Relaxed surfaces of InAl3P4 (Pmc21)

Miller indices refer to the conventional cell with roughly a = 7.9 Å, b = 6.8 Å, c = 12.9 Å. A slab's termination, or an adsorbate's site, needn't be the most stable one. Unless it was free, the lattice is the bulk crystal's, which may come from another functional.

A (100) slab (24 Al, 8 In and 32 P atoms), relaxed in r2SCAN with the first 32 atoms held:
64
Lattice="6.8178 0 0 0 12.9113 0 0 0 28.244" pbc="T T F"
P 2.26 2.541 11.113
Al 6.816 3.232 11.113
P 0.112 5.603 11.113
In 4.535 6.454 11.113
P 4.558 8.997 11.113
Al 0.002 9.688 11.113
P 6.706 12.058 11.113
In 2.283 12.91 11.113
P 5.63 2.391 12.979
P 1.188 8.846 12.979
Al 5.671 0.003 13.085
Al 3.411 3.223 13.08
Al 1.147 6.459 13.085
Al 3.407 9.679 13.08
P 3.355 5.59 13.187
P 3.463 12.046 13.187
P 2.403 2.372 15.057
In 0.005 3.24 15.057
P 6.793 5.793 15.057
Al 4.51 6.454 15.057
P 4.415 8.828 15.057
In 6.813 9.696 15.057
P 0.025 12.249 15.057
Al 2.308 12.91 15.057
P 3.355 5.59 16.926
P 3.463 12.046 16.926
Al 5.671 0.003 17.028
Al 3.411 3.223 17.033
Al 1.147 6.459 17.028
Al 3.407 9.679 17.033
P 5.63 2.391 17.134
P 1.188 8.846 17.134
P 0.094 5.912 7.023
P 6.723 12.367 7.023
P 2.491 2.398 7.061
P 4.327 8.853 7.061
In 0.29 3.478 7.517
In 6.528 9.933 7.517
Al 1.971 0.241 7.648
Al 4.846 6.697 7.648
P 3.335 5.575 9.019
P 3.483 12.031 9.019
Al 5.705 0.006 9.09
Al 3.387 3.185 9.095
Al 1.113 6.462 9.09
Al 3.431 9.641 9.095
P 5.616 2.389 9.241
P 1.202 8.845 9.241
P 2.229 2.527 18.986
P 0.097 5.581 18.986
P 4.589 8.982 18.986
P 6.721 12.036 18.986
Al 6.766 3.188 19.081
In 4.514 6.438 19.079
Al 0.052 9.644 19.081
In 2.304 12.893 19.079
Al 5.271 0.194 20.495
Al 1.546 6.649 20.495
Al 3.673 3.478 20.56
Al 3.144 9.933 20.56
P 5.672 2.411 21.026
P 1.146 8.867 21.026
P 3.468 5.658 21.292
P 3.35 12.114 21.292

A (100) slab (24 Al, 8 In and 32 P atoms), relaxed in r2SCAN with the first 32 atoms held:
64
Lattice="6.8178 0 0 0 12.9113 0 0 0 28.2477" pbc="T T F"
P 2.403 2.372 11.113
In 0.005 3.24 11.113
P 6.793 5.793 11.113
Al 4.51 6.454 11.113
P 4.415 8.828 11.113
In 6.813 9.696 11.113
P 0.025 12.249 11.113
Al 2.308 12.91 11.113
P 3.355 5.59 12.983
P 3.463 12.046 12.983
Al 5.671 0.003 13.085
Al 3.411 3.223 13.09
Al 1.147 6.459 13.085
Al 3.407 9.679 13.09
P 5.63 2.391 13.191
P 1.188 8.846 13.191
P 2.26 2.541 15.057
Al 6.816 3.232 15.057
P 0.112 5.603 15.057
In 4.535 6.454 15.057
P 4.558 8.997 15.057
Al 0.002 9.688 15.057
P 6.706 12.058 15.057
In 2.283 12.91 15.057
P 5.63 2.391 16.922
P 1.188 8.846 16.922
Al 5.671 0.003 17.028
Al 3.411 3.223 17.024
Al 1.147 6.459 17.028
Al 3.407 9.679 17.024
P 3.355 5.59 17.131
P 3.463 12.046 17.131
P 2.369 2.584 7.048
P 0.261 5.689 7.018
P 4.449 9.04 7.048
P 6.557 12.144 7.018
In 1.936 0.211 7.598
Al 0.324 3.471 7.604
In 4.882 6.667 7.598
Al 6.493 9.927 7.604
P 5.621 2.388 9.004
P 1.196 8.843 9.004
Al 3.385 3.197 9.084
Al 1.124 6.443 9.087
Al 3.432 9.653 9.084
Al 5.694 12.899 9.087
P 3.336 5.573 9.249
P 3.481 12.029 9.249
P 2.368 2.351 18.978
P 6.794 5.769 18.989
P 4.45 8.807 18.978
P 0.024 12.225 18.989
In 6.786 3.2 19.081
Al 4.486 6.418 19.082
In 0.032 9.655 19.081
Al 2.331 12.874 19.082
Al 5.268 0.227 20.481
Al 3.715 3.425 20.549
Al 1.549 6.683 20.481
Al 3.103 9.88 20.549
P 3.523 5.662 21.103
P 3.295 12.118 21.103
P 5.65 2.378 21.218
P 1.168 8.834 21.218

A (110) slab (24 Al, 8 In and 32 P atoms), relaxed in r2SCAN with the first 27 atoms held:
64
Lattice="10.4251 0 0 0 12.9113 0 0 0 24.2638" pbc="T T F"
P 4.532 0.853 10.124
Al 4.458 3.224 10.21
Al 4.46 9.679 10.207
P 4.385 7.309 10.294
P 6.647 10.521 10.53
Al 6.7 12.908 10.631
P 9.013 4.084 10.97
Al 8.951 6.457 11.042
P 0.696 7.321 11.391
P 0.625 0.865 11.472
Al 0.743 3.233 11.5
Al 0.74 9.688 11.503
In 2.966 0.002 11.936
P 2.981 10.37 11.919
P 5.093 4.065 12.328
Al 5.2 6.452 12.366
P 7.426 0.662 12.806
In 7.445 3.216 12.784
P 7.458 7.118 12.769
In 7.439 9.671 12.791
P 9.791 10.521 13.248
Al 9.684 12.908 13.21
In 1.493 6.457 13.64
P 1.478 3.915 13.657
Al 3.719 3.233 14.073
P 3.834 7.321 14.103
Al 3.716 9.688 14.076
P 9.428 4.002 7.084
P 1.351 0.501 7.525
P 1.688 6.943 7.477
Al 9.998 6.091 7.774
In 1.075 2.932 7.94
In 1.737 9.368 8.027
P 3.95 10.481 8.029
P 5.855 3.721 8.367
Al 3.267 12.629 8.521
P 8.261 7.291 8.845
P 8.083 0.741 8.883
Al 8.1 3.096 8.889
In 6.035 6.066 8.884
Al 10.26 0.08 9.327
Al 8.36 9.533 9.389
P 10.393 10.567 9.408
Al 2.202 6.44 9.744
P 2.271 4.056 9.89
P 3.792 0.853 14.19
Al 5.972 0.005 14.611
P 5.875 10.522 14.627
Al 10.259 3.017 14.948
Al 8.327 6.546 14.996
P 8.248 4.094 15.128
Al 2.135 12.544 15.269
P 0.067 0.77 15.374
Al 0.072 9.57 15.393
P 0.047 7.225 15.538
Al 5.026 6.217 15.754
P 2.28 10.379 15.827
Al 6.454 2.994 16.154
P 4.416 4.043 16.189
Al 7.107 9.349 16.26
In 8.58 12.546 16.636
P 6.407 0.793 16.805
P 6.85 7.13 16.767
P 9.024 10.217 17.186

A (010) slab (24 Al, 8 In and 32 P atoms), relaxed in r2SCAN with the first 24 atoms held:
64
Lattice="7.8866 0 0 0 12.9113 0 0 0 26.9036" pbc="T T F"
P 2.074 7.321 11.713
P 5.813 7.321 11.713
P 2.074 0.865 11.821
P 5.813 0.865 11.821
Al 1.967 3.233 11.765
Al 5.92 3.233 11.765
Al 1.967 9.688 11.769
Al 5.92 9.688 11.769
P 3.943 4.084 12.773
P 0 3.915 12.916
In 0 6.457 12.893
Al 3.943 6.457 12.868
P 1.866 10.521 13.988
P 6.021 10.521 13.988
Al 1.971 12.908 14.029
Al 5.915 12.908 14.029
P 0 0.853 15.064
P 3.943 0.662 15.201
Al 0 3.224 15.178
In 3.943 3.216 15.171
P 3.943 7.118 15.151
Al 0 9.679 15.174
In 3.943 9.671 15.181
P 0 7.309 15.288
P 1.862 10.343 6.996
P 6.025 10.343 6.996
Al 1.943 12.418 7.75
Al 5.944 12.418 7.75
P 0 0.797 8.172
P 3.943 6.935 8.197
Al 0 9.528 8.22
In 3.943 9.468 8.188
P 0 7.181 8.255
P 3.943 0.608 8.367
In 3.943 3.075 8.782
Al 0 2.998 8.867
Al 1.961 6.656 9.406
Al 5.925 6.656 9.406
P 1.855 4.147 9.547
P 6.031 4.147 9.547
P 0 10.3 10.566
P 3.943 10.475 10.7
In 0 12.808 10.731
Al 3.943 12.816 10.734
Al 1.96 6.355 16.248
Al 5.926 6.355 16.248
P 1.866 4.004 16.418
P 6.021 4.004 16.418
P 0 10.496 17.443
Al 3.943 0.23 17.563
In 0 0.286 17.58
P 3.943 10.627 17.624
Al 1.984 9.493 18.068
Al 5.903 9.493 18.068
P 2.037 7.244 18.541
P 5.85 7.244 18.541
Al 1.991 3.087 18.73
Al 5.896 3.087 18.73
P 2.091 0.754 18.834
P 5.796 0.754 18.834
Al 3.943 6.036 19.117
In 0 5.917 19.272
P 3.943 3.943 19.816
P 0 3.639 19.963
